Relaxed structures from a DFT study of P on As's site at the extrinsic stacking fault on (111) in GaAs (F-43m)

They can include metastable forms, forms that only their symmetry keeps from distorting, and reference structures, such as a clean host or a free molecule. Many lattices were held, and may come from another functional. Learned potentials proposed many of the starting structures, and made any amorphous part.

A periodic cell with the fault and a point defect at one site (83 As, 84 Ga and 1 P atoms), relaxed in r2SCAN:
168
Lattice="12.0318 -6.9465 0 0 13.8931 0 0 0 22.9622" pbc="T T T"
As 6.017 -3.473 2.436
As 10.028 -3.475 2.436
As 4.011 -0.001 2.437
As 8.022 -0.001 2.436
As 2.006 3.472 2.436
As 6.017 3.472 2.436
As 10.026 3.472 2.436
As 0.002 6.945 2.436
As 4.011 6.946 2.436
As 8.021 6.945 2.436
As 2.006 10.42 2.437
As 0 13.892 2.436
Ga 8.022 -4.632 3.254
Ga 2.006 -1.157 3.257
Ga 6.017 -1.157 3.257
Ga 10.028 -1.159 3.255
Ga 0.002 2.314 3.257
Ga 4.011 2.315 3.254
Ga 8.021 2.314 3.257
Ga 2.008 5.788 3.257
Ga 6.015 5.787 3.257
Ga 10.027 5.787 3.255
Ga 0.001 9.261 3.254
Ga 4.012 9.262 3.255
As 8.022 -4.631 5.71
As 2.006 -1.156 5.715
As 6.016 -1.156 5.714
As 10.028 -1.159 5.711
As 0.004 2.313 5.714
As 4.012 2.314 5.711
As 8.019 2.313 5.714
As 2.009 5.786 5.714
As 6.014 5.786 5.714
As 10.027 5.788 5.711
As 0.001 9.261 5.71
As 4.011 9.262 5.711
Ga 10.028 -5.789 6.535
Ga 4.012 -2.316 6.536
Ga 8.022 -2.316 6.536
Ga 2.012 1.16 6.546
Ga 6.012 1.16 6.546
Ga 10.027 1.157 6.536
Ga 0.002 4.63 6.536
Ga 4.012 4.624 6.545
Ga 8.022 4.63 6.536
Ga 2.007 8.103 6.535
Ga 6.017 8.103 6.535
Ga 0.001 11.577 6.536
As 10.027 -5.789 9.005
As 4.011 -2.315 9.005
As 8.022 -2.316 9.006
As 2.016 1.162 9.02
As 6.007 1.162 9.019
As 10.027 1.157 9.006
As 0.002 4.629 9.005
As 4.012 4.618 9.019
As 8.021 4.63 9.005
As 2.006 8.103 9.005
As 6.016 8.104 9.005
As 0 11.577 9.005
Ga 8.022 -4.632 9.826
Ga 2.004 -1.158 9.825
Ga 6.017 -1.157 9.826
Ga 10.029 -1.16 9.824
Ga 0.002 2.313 9.825
Ga 8.021 2.313 9.826
Ga 2.008 5.787 9.825
Ga 6.014 5.788 9.825
Ga 10.025 5.787 9.823
Ga 0.001 9.261 9.826
Ga 4.01 9.262 9.824
Ga 4.011 2.314 9.888
As 8.022 -4.631 12.28
As 10.028 -1.159 12.277
As 2.015 -1.144 12.277
As 6.008 -1.144 12.278
As 0.017 2.315 12.277
P 4.01 2.316 12.279
As 8.006 2.316 12.278
As 2.015 5.774 12.276
As 6.008 5.773 12.277
As 10.025 5.788 12.276
As 0 9.261 12.28
As 4.011 9.264 12.276
Ga 6.013 -3.465 13.1
Ga 10.036 -3.475 13.101
Ga 0 -0.001 13.097
Ga 8.022 0 13.098
Ga 4.011 0.058 13.079
Ga 2.055 3.444 13.081
Ga 5.966 3.443 13.079
Ga 10.018 3.471 13.101
Ga 0.007 6.938 13.1
Ga 4.011 6.946 13.097
Ga 8.015 6.939 13.101
Ga 2.008 10.428 13.1
As 6.015 -3.471 15.57
As 10.029 -3.474 15.57
As 4.01 0.01 15.555
As 8.023 -0.001 15.568
As 2.016 3.467 15.557
As 6.007 3.468 15.555
As 10.024 3.473 15.57
As 0.002 6.944 15.569
As 4.011 6.948 15.567
As 8.02 6.946 15.57
As 12.03 6.945 15.567
As 2.005 10.421 15.57
Ga 8.021 -4.63 16.389
Ga 2.008 -1.153 16.383
Ga 6.013 -1.153 16.384
Ga 10.028 -1.158 16.391
Ga 0.006 2.315 16.384
Ga 4.012 2.315 16.4
Ga 8.016 2.316 16.384
Ga 2.008 5.784 16.383
Ga 6.014 5.784 16.384
Ga 10.026 5.789 16.39
Ga 0 9.261 16.389
Ga 4.011 9.263 16.39
As 8.021 -4.632 18.845
As 2.006 -1.157 18.841
As 6.014 -1.157 18.842
As 10.027 -1.158 18.846
As 0.002 2.315 18.842
As 8.019 2.316 18.842
As 2.006 5.786 18.841
As 6.015 5.786 18.841
As 10.027 5.789 18.845
As 0 9.261 18.845
As 4.011 9.262 18.846
As 4.011 2.315 18.852
Ga 10.028 -5.788 19.662
Ga 4.01 -2.315 19.663
Ga 8.02 -2.315 19.662
Ga 2.005 1.157 19.666
Ga 6.017 1.157 19.666
Ga 10.025 1.159 19.662
Ga 0.001 4.63 19.663
Ga 4.011 4.632 19.666
Ga 8.021 4.631 19.663
Ga 2.006 8.103 19.662
Ga 6.016 8.102 19.662
Ga 0.002 11.578 19.662
As 10.027 -5.79 22.12
As 4.011 -2.316 22.12
As 8.021 -2.316 22.121
As 2.005 1.157 22.122
As 6.017 1.156 22.122
As 10.026 1.157 22.12
As 0 4.63 22.12
As 4.011 4.631 22.122
As 8.021 4.63 22.12
As 2.006 8.104 22.12
As 6.016 8.103 22.12
As 0 11.577 22.12
Ga 6.016 -3.474 22.94
Ga 10.027 -3.474 22.941
Ga 0 -0.001 22.941
Ga 4.011 -0.001 22.942
Ga 8.022 -0.001 22.941
Ga 2.005 3.473 22.941
Ga 6.016 3.473 22.941
Ga 10.027 3.473 22.941
Ga 0.001 6.946 22.94
Ga 4.011 6.946 22.942
Ga 8.021 6.946 22.941
Ga 2.006 10.42 22.941

A periodic cell with the fault and a point defect at one site (83 As, 84 Ga and 1 P atoms), relaxed in r2SCAN:
168
Lattice="12.0318 -6.9465 0 0 13.8931 0 0 0 22.9622" pbc="T T T"
As 6.017 -3.474 2.435
As 10.033 -3.477 2.443
As 0.001 -0.001 2.438
As 4.012 -0.001 2.439
As 8.023 -0.001 2.436
As 2.007 3.472 2.439
As 6.013 3.471 2.443
As 10.026 3.473 2.436
As 0 6.948 2.436
As 4.011 6.947 2.437
As 8.021 6.945 2.436
As 2.006 10.425 2.443
Ga 8.023 -4.632 3.256
Ga 2.007 -1.151 3.266
Ga 6.018 -1.159 3.255
Ga 10.028 -1.159 3.255
Ga 0.008 2.311 3.266
Ga 4.006 2.312 3.266
Ga 8.021 2.314 3.256
Ga 2.006 5.789 3.254
Ga 6.016 5.788 3.256
Ga 10.027 5.788 3.254
Ga 0.001 9.263 3.256
Ga 4.012 9.263 3.256
As 8.023 -4.633 5.711
As 6.017 -1.159 5.71
As 10.029 -1.158 5.711
As 2.006 -1.148 5.726
As 0.011 2.309 5.726
As 4.002 2.31 5.726
As 8.02 2.314 5.712
As 2.006 5.789 5.709
As 6.014 5.789 5.712
As 10.026 5.788 5.71
As -0.001 9.263 5.712
As 4.011 9.263 5.712
Ga 10.029 -5.79 6.536
Ga 4.012 -2.314 6.537
Ga 8.023 -2.316 6.533
Ga 6.015 1.156 6.536
Ga 10.027 1.157 6.537
Ga 0.003 4.63 6.536
Ga 4.01 4.63 6.536
Ga 8.021 4.631 6.534
Ga 2.006 8.105 6.534
Ga 6.017 8.104 6.536
Ga 0 11.579 6.536
Ga 2.007 1.157 6.599
As 10.044 -5.791 9.004
As 4.003 -2.303 9.005
As 8.023 -2.318 9.003
P 2.004 1.157 9.006
As 5.999 1.156 9.005
As 10.026 1.157 9.006
As 0.009 4.616 9.004
As 4.001 4.616 9.005
As 8.018 4.63 9.004
As 2.004 8.106 9.004
As 6.016 8.103 9.006
As 0.008 11.592 9.005
Ga 8.03 -4.635 9.823
Ga 6.016 -1.159 9.822
Ga 10.033 -1.166 9.823
Ga 2.005 -1.1 9.803
Ga 0.049 2.286 9.804
Ga 3.959 2.285 9.803
Ga 8.011 2.312 9.823
Ga 2.005 5.789 9.823
Ga 6.008 5.781 9.824
Ga 10.025 5.787 9.823
Ga 0.002 9.271 9.823
Ga 4.007 9.269 9.823
As 8.023 -4.632 12.275
As 6.016 -1.158 12.276
As 10.028 -1.159 12.275
As 2.006 -1.149 12.262
As 0.01 2.309 12.263
As 4.002 2.309 12.262
As 8.019 2.313 12.276
As 12.03 2.317 12.276
As 2.005 5.787 12.276
As 6.014 5.788 12.276
As 10.027 5.789 12.276
As 4.011 9.264 12.276
Ga 6.017 -3.473 13.1
Ga 10.033 -3.478 13.089
Ga 0.002 0 13.1
Ga 4.009 0 13.1
Ga 8.021 -0.003 13.1
Ga 2.006 3.47 13.1
Ga 6.009 3.469 13.09
Ga 10.024 3.474 13.1
Ga 0.001 6.946 13.1
Ga 4.008 6.947 13.1
Ga 8.021 6.944 13.1
Ga 2.004 10.426 13.089
As 6.018 -3.473 15.569
As 10.03 -3.476 15.562
As 0.001 -0.001 15.569
As 4.011 -0.001 15.57
As 8.023 -0.002 15.57
As 2.006 3.473 15.57
As 6.013 3.471 15.563
As 10.026 3.473 15.57
As 0.001 6.947 15.569
As 4.011 6.947 15.57
As 8.021 6.945 15.57
As 2.006 10.423 15.563
Ga 8.024 -4.631 16.388
Ga 2.006 -1.158 16.391
Ga 6.018 -1.159 16.392
Ga 10.029 -1.161 16.388
Ga 0.001 2.314 16.391
Ga 4.011 2.315 16.391
Ga 8.019 2.315 16.389
Ga 2.006 5.789 16.392
Ga 6.016 5.786 16.389
Ga 10.027 5.788 16.391
Ga 0.002 9.263 16.389
Ga 4.011 9.264 16.389
As 8.023 -4.632 18.845
As 2.006 -1.158 18.847
As 6.017 -1.159 18.849
As 10.028 -1.159 18.845
As 0.001 2.315 18.846
As 4.011 2.315 18.847
As 8.021 2.315 18.846
As 2.006 5.789 18.848
As 6.016 5.787 18.846
As 10.027 5.788 18.848
As 0.001 9.262 18.845
As 4.011 9.262 18.845
Ga 10.027 -5.789 19.666
Ga 4.011 -2.316 19.666
Ga 8.024 -2.317 19.666
Ga 2.006 1.157 19.665
Ga 6.017 1.157 19.667
Ga 10.027 1.157 19.662
Ga 0.001 4.63 19.666
Ga 4.011 4.631 19.667
Ga 8.021 4.63 19.667
Ga 2.006 8.105 19.667
Ga 6.017 8.103 19.662
Ga 0.001 11.577 19.666
As 10.027 -5.79 22.123
As 4.012 -2.316 22.124
As 8.024 -2.317 22.124
As 2.007 1.157 22.122
As 6.017 1.157 22.124
As 10.027 1.158 22.12
As 0.001 4.63 22.123
As 4.011 4.631 22.124
As 8.02 4.63 22.124
As 2.006 8.106 22.124
As 6.016 8.103 22.12
As 0.001 11.577 22.124
Ga 6.018 -3.474 22.941
Ga 10.03 -3.475 22.946
Ga 0.002 0 22.942
Ga 4.011 0 22.944
Ga 8.023 -0.001 22.941
Ga 2.006 3.472 22.944
Ga 6.015 3.472 22.946
Ga 10.027 3.473 22.942
Ga 0.001 6.947 22.941
Ga 4.011 6.947 22.942
Ga 8.022 6.946 22.942
Ga 2.006 10.422 22.947

A periodic cell with the fault and a point defect at one site (83 As, 84 Ga and 1 P atoms), relaxed in r2SCAN:
168
Lattice="12.0318 -6.9465 0 0 13.8931 0 0 0 22.9622" pbc="T T T"
As 6.015 -3.473 2.433
As 10.027 -3.474 2.435
As 0.001 -0.001 2.436
As 4.011 -0.001 2.435
As 8.022 -0.001 2.438
As 2.006 3.472 2.435
As 6.018 3.473 2.433
As 10.027 3.472 2.435
As 0.001 6.944 2.433
As 4.011 6.946 2.437
As 8.022 6.946 2.435
As 2.006 10.419 2.435
Ga 8.021 -4.631 3.253
Ga 2.006 -1.159 3.254
Ga 6.016 -1.159 3.255
Ga 10.028 -1.159 3.255
Ga 0.001 2.315 3.254
Ga 4.012 2.315 3.253
Ga 8.022 2.316 3.255
Ga 2.006 5.788 3.255
Ga 6.018 5.788 3.255
Ga 10.027 5.788 3.254
Ga 0.001 9.261 3.253
Ga 4.011 9.262 3.255
As 8.022 -4.632 5.71
As 2.005 -1.159 5.711
As 6.015 -1.159 5.711
As 10.028 -1.16 5.712
As 0.001 2.314 5.711
As 4.011 2.315 5.709
As 8.022 2.316 5.712
As 2.005 5.787 5.711
As 6.018 5.787 5.712
As 10.028 5.788 5.711
As 0.001 9.261 5.71
As 4.011 9.263 5.711
Ga 10.028 -5.79 6.536
Ga 4.009 -2.315 6.54
Ga 8.022 -2.316 6.535
Ga 2.006 1.157 6.536
Ga 6.017 1.157 6.535
Ga 10.027 1.156 6.535
Ga 0.001 4.628 6.54
Ga 4.012 4.63 6.535
Ga 8.025 4.631 6.54
Ga 2.006 8.103 6.535
Ga 6.016 8.104 6.535
Ga 0.001 11.577 6.536
As 10.027 -5.79 9.007
As 4.005 -2.313 9.012
As 8.02 -2.316 9.005
As 2.005 1.157 9.007
As 6.017 1.158 9.004
As 10.027 1.155 9.005
As 0 4.624 9.012
As 4.012 4.63 9.004
As 8.026 4.633 9.012
As 2.005 8.102 9.004
As 6.015 8.104 9.005
As 0 11.577 9.007
Ga 8.02 -4.632 9.825
Ga 1.998 -1.155 9.836
Ga 6.015 -1.158 9.826
Ga 10.026 -1.161 9.826
Ga 0 2.307 9.837
Ga 4.011 2.315 9.825
Ga 8.023 2.314 9.826
Ga 2.006 5.786 9.826
Ga 6.017 5.789 9.826
Ga 10.033 5.791 9.837
Ga 0 9.26 9.825
Ga 4.009 9.261 9.826
As 8.02 -4.631 12.277
As 1.996 -1.153 12.294
As 6.015 -1.157 12.279
As 10.026 -1.16 12.279
As 0 2.305 12.294
As 4.012 2.316 12.277
As 8.023 2.315 12.279
As 2.006 5.787 12.279
As 6.017 5.79 12.279
As 10.035 5.793 12.294
As 0 9.261 12.277
As 4.009 9.262 12.279
Ga 6.014 -3.473 13.101
Ga 10.026 -3.475 13.103
Ga 4.009 0.001 13.103
Ga 8.021 -0.001 13.104
Ga 2.006 3.471 13.103
Ga 6.017 3.473 13.101
Ga 10.028 3.473 13.103
Ga 0 6.945 13.101
Ga 4.01 6.946 13.104
Ga 8.022 6.947 13.103
Ga 2.003 10.42 13.103
Ga -0.001 0 13.165
As 6.013 -3.472 15.571
As 10.034 -3.489 15.572
P 0 0 15.572
As 3.993 0.001 15.572
As 8.021 0 15.574
As 1.998 3.457 15.572
As 6.018 3.475 15.571
As 10.036 3.488 15.572
As 0 6.944 15.571
As 4.011 6.947 15.574
As 8.039 6.948 15.572
As 1.995 10.434 15.572
Ga 8.02 -4.63 16.391
Ga 6.006 -1.155 16.391
Ga 10.03 -1.168 16.391
Ga 1.954 -1.128 16.371
Ga 0 2.256 16.371
Ga 4.012 2.317 16.391
Ga 8.029 2.323 16.391
Ga 2.003 5.779 16.391
Ga 6.026 5.791 16.391
Ga 10.078 5.819 16.371
Ga 0 9.26 16.391
Ga 4.003 9.27 16.391
As 8.021 -4.631 18.847
As 1.995 -1.153 18.832
As 6.014 -1.157 18.846
As 10.026 -1.16 18.846
As 0 2.304 18.832
As 4.01 2.315 18.847
As 8.023 2.316 18.846
As 2.006 5.787 18.846
As 6.018 5.79 18.846
As 10.036 5.794 18.832
As 0 9.262 18.847
As 4.008 9.263 18.846
Ga 10.028 -5.79 19.665
Ga 4.003 -2.311 19.654
Ga 8.02 -2.316 19.665
Ga 2.004 1.157 19.665
Ga 6.016 1.159 19.665
Ga 10.028 1.156 19.665
Ga 0 4.623 19.654
Ga 4.012 4.631 19.665
Ga 8.029 4.635 19.654
Ga 2.004 8.103 19.665
Ga 6.016 8.106 19.664
Ga 0 11.579 19.665
As 10.027 -5.789 22.121
As 4.007 -2.314 22.114
As 8.021 -2.316 22.121
As 2.005 1.157 22.121
As 6.017 1.158 22.122
As 10.027 1.156 22.122
As 0 4.626 22.114
As 4.012 4.631 22.121
As 8.025 4.633 22.114
As 2.006 8.103 22.121
As 6.015 8.104 22.121
As 0 11.577 22.121
Ga 6.013 -3.472 22.936
Ga 10.027 -3.474 22.94
Ga 0 0 22.941
Ga 4.011 0 22.94
Ga 8.022 0 22.942
Ga 2.006 3.473 22.94
Ga 6.019 3.475 22.937
Ga 10.027 3.473 22.94
Ga 0.001 6.943 22.937
Ga 4.011 6.946 22.942
Ga 8.022 6.946 22.94
Ga 2.005 10.419 22.94

A periodic cell with the fault and a point defect at one site (83 As, 84 Ga and 1 P atoms), relaxed in r2SCAN:
168
Lattice="12.0318 -6.9465 0 0 13.8931 0 0 0 22.9622" pbc="T T T"
As 6.016 -3.474 2.437
As 10.026 -3.474 2.437
As 0.001 0.001 2.435
As 8.021 -0.001 2.437
As 10.027 3.473 2.437
As 0.001 6.947 2.436
As 4.011 6.945 2.436
As 8.02 6.946 2.437
As 2.005 10.421 2.437
As 4.012 0.01 2.451
As 2.017 3.466 2.452
As 6.008 3.466 2.451
Ga 8.022 -4.631 3.257
Ga 2.008 -1.157 3.255
Ga 6.015 -1.158 3.256
Ga 10.027 -1.158 3.252
Ga 0.002 2.317 3.254
Ga 4.012 2.314 3.319
Ga 8.021 2.316 3.255
Ga 2.005 5.786 3.254
Ga 6.017 5.786 3.255
Ga 10.028 5.79 3.253
Ga 0.001 9.262 3.257
Ga 4.01 9.26 3.253
As 8.021 -4.632 5.712
As 10.024 -1.157 5.708
As 2.013 -1.144 5.71
As 6.009 -1.143 5.71
As 0.017 2.315 5.709
P 4.01 2.316 5.712
As 8.004 2.315 5.71
As 2.013 5.774 5.709
As 6.008 5.774 5.709
As 10.028 5.79 5.708
As 0.001 9.262 5.712
As 4.011 9.261 5.709
Ga 10.037 -5.787 6.533
Ga 4.011 -2.315 6.529
Ga 8.016 -2.309 6.534
Ga 2.055 1.186 6.513
Ga 5.964 1.188 6.511
Ga 10.017 1.16 6.532
Ga 0 4.631 6.529
Ga 4.011 4.574 6.513
Ga 8.022 4.631 6.53
Ga 2.009 8.095 6.533
Ga 6.013 8.094 6.533
Ga 0.007 11.585 6.534
As 10.027 -5.788 9.003
As 4.011 -2.316 9
As 8.019 -2.315 9.003
As 12.03 -2.314 8.999
As 2.015 1.165 8.989
As 6.007 1.163 8.987
As 10.024 1.159 9.002
As 4.01 4.62 8.989
As 8.022 4.632 9
As 2.005 8.103 9.002
As 6.013 8.101 9.002
As 0.002 11.58 9.003
Ga 2.008 -1.152 9.816
Ga 6.013 -1.153 9.816
Ga 10.024 -1.157 9.822
Ga 0.004 2.316 9.815
Ga 4.011 2.315 9.832
Ga 8.015 2.315 9.816
Ga 2.007 5.784 9.816
Ga 6.012 5.784 9.816
Ga 10.026 5.789 9.823
Ga -0.001 9.263 9.821
Ga 4.009 9.262 9.823
Ga 8.019 9.261 9.822
As 8.021 -4.631 12.275
As 2.006 -1.154 12.272
As 6.016 -1.155 12.272
As 10.027 -1.158 12.275
As 0.003 2.315 12.271
As 4.011 2.316 12.282
As 8.019 2.315 12.272
As 2.007 5.788 12.271
As 6.014 5.787 12.272
As 10.026 5.789 12.276
As 0 9.263 12.274
As 4.011 9.263 12.276
Ga 6.016 -3.471 13.098
Ga 10.028 -3.474 13.097
Ga 0 0.001 13.1
Ga 4.011 -0.001 13.102
Ga 8.021 0 13.1
Ga 2.005 3.474 13.101
Ga 6.016 3.474 13.101
Ga 10.024 3.472 13.098
Ga 0.001 6.946 13.097
Ga 4.01 6.946 13.1
Ga 8.019 6.946 13.098
Ga 2.005 10.423 13.098
As 6.017 -3.472 15.57
As 10.028 -3.474 15.569
As 0.001 0 15.57
As 4.011 0 15.572
As 8.022 0 15.571
As 2.005 3.474 15.571
As 6.017 3.474 15.571
As 10.027 3.473 15.569
As 0.002 6.946 15.568
As 4.011 6.947 15.571
As 8.021 6.946 15.569
As 2.006 10.421 15.569
Ga 8.022 -4.631 16.39
Ga 2.006 -1.157 16.393
Ga 6.017 -1.157 16.393
Ga 10.029 -1.158 16.391
Ga 0.001 2.316 16.393
Ga 4.012 2.316 16.391
Ga 8.022 2.316 16.393
Ga 2.006 5.789 16.393
Ga 6.017 5.789 16.393
Ga 10.027 5.789 16.391
Ga 0.001 9.262 16.39
Ga 4.012 9.264 16.392
As 8.022 -4.631 18.847
As 2.006 -1.157 18.849
As 6.017 -1.158 18.849
As 10.03 -1.159 18.848
As 0.001 2.315 18.849
As 4.012 2.315 18.848
As 8.022 2.315 18.849
As 2.006 5.789 18.849
As 6.016 5.788 18.849
As 10.025 5.787 18.848
As 0.001 9.262 18.846
As 4.012 9.264 18.849
Ga 10.027 -5.789 19.666
Ga 4.011 -2.313 19.671
Ga 8.024 -2.316 19.666
Ga 2.007 1.158 19.668
Ga 6.017 1.158 19.668
Ga 10.028 1.157 19.666
Ga 0.004 4.629 19.671
Ga 4.011 4.63 19.668
Ga 8.02 4.63 19.671
Ga 2.007 8.105 19.665
Ga 6.017 8.104 19.666
Ga 0 11.577 19.666
As 10.026 -5.79 22.123
As 4.012 -2.31 22.129
As 8.023 -2.317 22.123
As 2.007 1.157 22.125
As 6.017 1.157 22.125
As 10.029 1.157 22.123
As 0.006 4.628 22.13
As 4.012 4.63 22.125
As 8.018 4.628 22.129
As 2.007 8.105 22.122
As 6.016 8.104 22.123
As 0 11.577 22.123
Ga 6.017 -3.473 22.943
Ga 10.029 -3.474 22.943
Ga 0.001 0 22.941
Ga 8.024 -0.001 22.943
Ga 10.027 3.472 22.943
Ga 0.003 6.946 22.942
Ga 4.011 6.946 22.943
Ga 8.021 6.946 22.943
Ga 2.006 10.421 22.943
Ga 4.012 0.007 22.953
Ga 2.013 3.469 22.954
Ga 6.011 3.469 22.952

A periodic cell with the fault and a point defect at one site (83 As, 84 Ga and 1 P atoms), relaxed in r2SCAN:
168
Lattice="12.0318 -6.9465 0 0 13.8931 0 0 0 22.9622" pbc="T T T"
Ga 0.002 0 0.043
As 6.014 -3.472 2.435
As 10.035 -3.488 2.435
P 0 0 2.436
As 3.995 -0.001 2.437
As 8.022 0.001 2.437
As 1.998 3.459 2.436
As 6.017 3.475 2.435
As 10.034 3.488 2.436
As 0 6.946 2.435
As 4.01 6.946 2.438
As 8.038 6.947 2.435
As 1.998 10.434 2.437
Ga 1.955 -1.128 3.231
Ga 0.001 2.259 3.232
Ga 10.076 5.818 3.233
Ga 8.021 -4.63 3.251
Ga 6.008 -1.155 3.253
Ga 10.03 -1.167 3.253
Ga 4.011 2.316 3.251
Ga 8.028 2.323 3.253
Ga 2.002 5.78 3.253
Ga 6.026 5.792 3.253
Ga 0 9.263 3.251
Ga 4.005 9.269 3.253
As 8.022 -4.631 5.707
As 1.997 -1.152 5.693
As 6.014 -1.155 5.708
As 10.026 -1.158 5.708
As 0 2.304 5.694
As 4.01 2.315 5.708
As 8.023 2.318 5.708
As 2.004 5.786 5.708
As 6.016 5.79 5.708
As 10.037 5.794 5.694
As 0 9.263 5.708
As 4.008 9.263 5.708
Ga 10.028 -5.789 6.533
Ga 4.005 -2.311 6.522
Ga 8.02 -2.316 6.532
Ga 2.004 1.157 6.533
Ga 6.016 1.161 6.532
Ga 10.028 1.158 6.533
Ga -0.001 4.623 6.522
Ga 4.012 4.63 6.533
Ga 8.028 4.637 6.522
Ga 2.004 8.104 6.532
Ga 6.017 8.107 6.532
Ga 0.001 11.58 6.533
As 10.027 -5.789 9.002
As 4.008 -2.314 8.995
As 8.02 -2.315 9.002
As 2.006 1.157 9.002
As 6.017 1.159 9.002
As 10.027 1.157 9.003
As -0.001 4.627 8.995
As 4.011 4.631 9.003
As 8.024 4.633 8.995
As 2.005 8.103 9.002
As 6.015 8.105 9.002
As 0 11.577 9.002
Ga 8.021 -4.631 9.822
Ga 2.005 -1.158 9.823
Ga 6.013 -1.158 9.821
Ga 10.027 -1.16 9.821
Ga 0 2.314 9.823
Ga 4.01 2.315 9.823
Ga 8.022 2.318 9.821
Ga 2.003 5.786 9.821
Ga 6.017 5.788 9.821
Ga 10.027 5.788 9.823
Ga 0 9.262 9.824
Ga 4.009 9.264 9.821
As 8.022 -4.632 12.276
As 2.006 -1.158 12.277
As 6.016 -1.159 12.275
As 10.028 -1.159 12.276
As 0.001 2.315 12.277
As 4.011 2.315 12.277
As 8.022 2.316 12.276
As 2.005 5.788 12.276
As 6.018 5.788 12.276
As 10.027 5.788 12.277
As 0.001 9.262 12.277
As 4.012 9.263 12.276
Ga 6.017 -3.475 13.102
Ga 10.027 -3.474 13.102
Ga 0 -0.001 13.101
Ga 4.011 -0.001 13.102
Ga 8.022 -0.001 13.099
Ga 2.006 3.472 13.102
Ga 6.015 3.472 13.102
Ga 10.027 3.473 13.102
Ga 0 6.947 13.102
Ga 4.011 6.946 13.099
Ga 8.022 6.946 13.102
Ga 2.006 10.419 13.102
As 6.02 -3.476 15.573
As 10.029 -3.474 15.572
As 0.001 -0.001 15.571
As 4.012 -0.002 15.573
As 8.023 -0.001 15.57
As 2.007 3.472 15.573
As 6.015 3.471 15.573
As 10.028 3.473 15.573
As 0.002 6.948 15.573
As 4.012 6.946 15.57
As 8.023 6.946 15.572
As 2.007 10.419 15.573
Ga 8.026 -4.633 16.398
Ga 2.006 -1.158 16.394
Ga 6.018 -1.16 16.393
Ga 10.028 -1.158 16.393
Ga 0.002 2.314 16.394
Ga 4.01 2.313 16.398
Ga 8.022 2.315 16.393
Ga 2.007 5.789 16.393
Ga 6.017 5.788 16.392
Ga 10.029 5.788 16.394
Ga 0.002 9.264 16.398
Ga 4.014 9.261 16.393
As 6.019 -1.159 18.849
As 10.028 -1.157 18.848
As 8.022 2.315 18.849
As 2.006 5.789 18.849
As 6.016 5.787 18.848
As 4.013 9.261 18.849
As 8.028 -4.635 18.855
As 2.007 -1.159 18.851
As 0.002 2.314 18.851
As 4.007 2.312 18.855
As 10.029 5.788 18.851
As 0.002 9.267 18.855
Ga 10.035 -5.793 19.678
Ga 4.013 -2.317 19.668
Ga 8.025 -2.317 19.667
Ga 2.001 1.153 19.678
Ga 6.017 1.156 19.668
Ga 10.028 1.159 19.668
Ga 0.001 4.63 19.668
Ga 4.011 4.63 19.668
Ga 8.023 4.631 19.668
Ga 2.007 8.105 19.668
Ga 6.019 8.103 19.667
Ga 0.002 11.584 19.678
As 10.038 -5.795 22.139
As 4.012 -2.316 22.124
As 8.023 -2.314 22.124
As 1.998 1.151 22.138
As 6.016 1.158 22.125
As 10.027 1.16 22.124
As 0 4.63 22.124
As 4.009 4.63 22.124
As 8.023 4.632 22.124
As 2.006 8.104 22.125
As 6.016 8.103 22.124
As 0.002 11.588 22.138
Ga 6.018 -3.474 22.94
Ga 10.026 -3.475 22.943
Ga 4.011 0.001 22.944
Ga 8.022 0.001 22.944
Ga 2.006 3.471 22.943
Ga 6.018 3.475 22.941
Ga 10.03 3.475 22.943
Ga 0 6.945 22.941
Ga 4.012 6.946 22.944
Ga 8.023 6.949 22.943
Ga 2.006 10.42 22.944
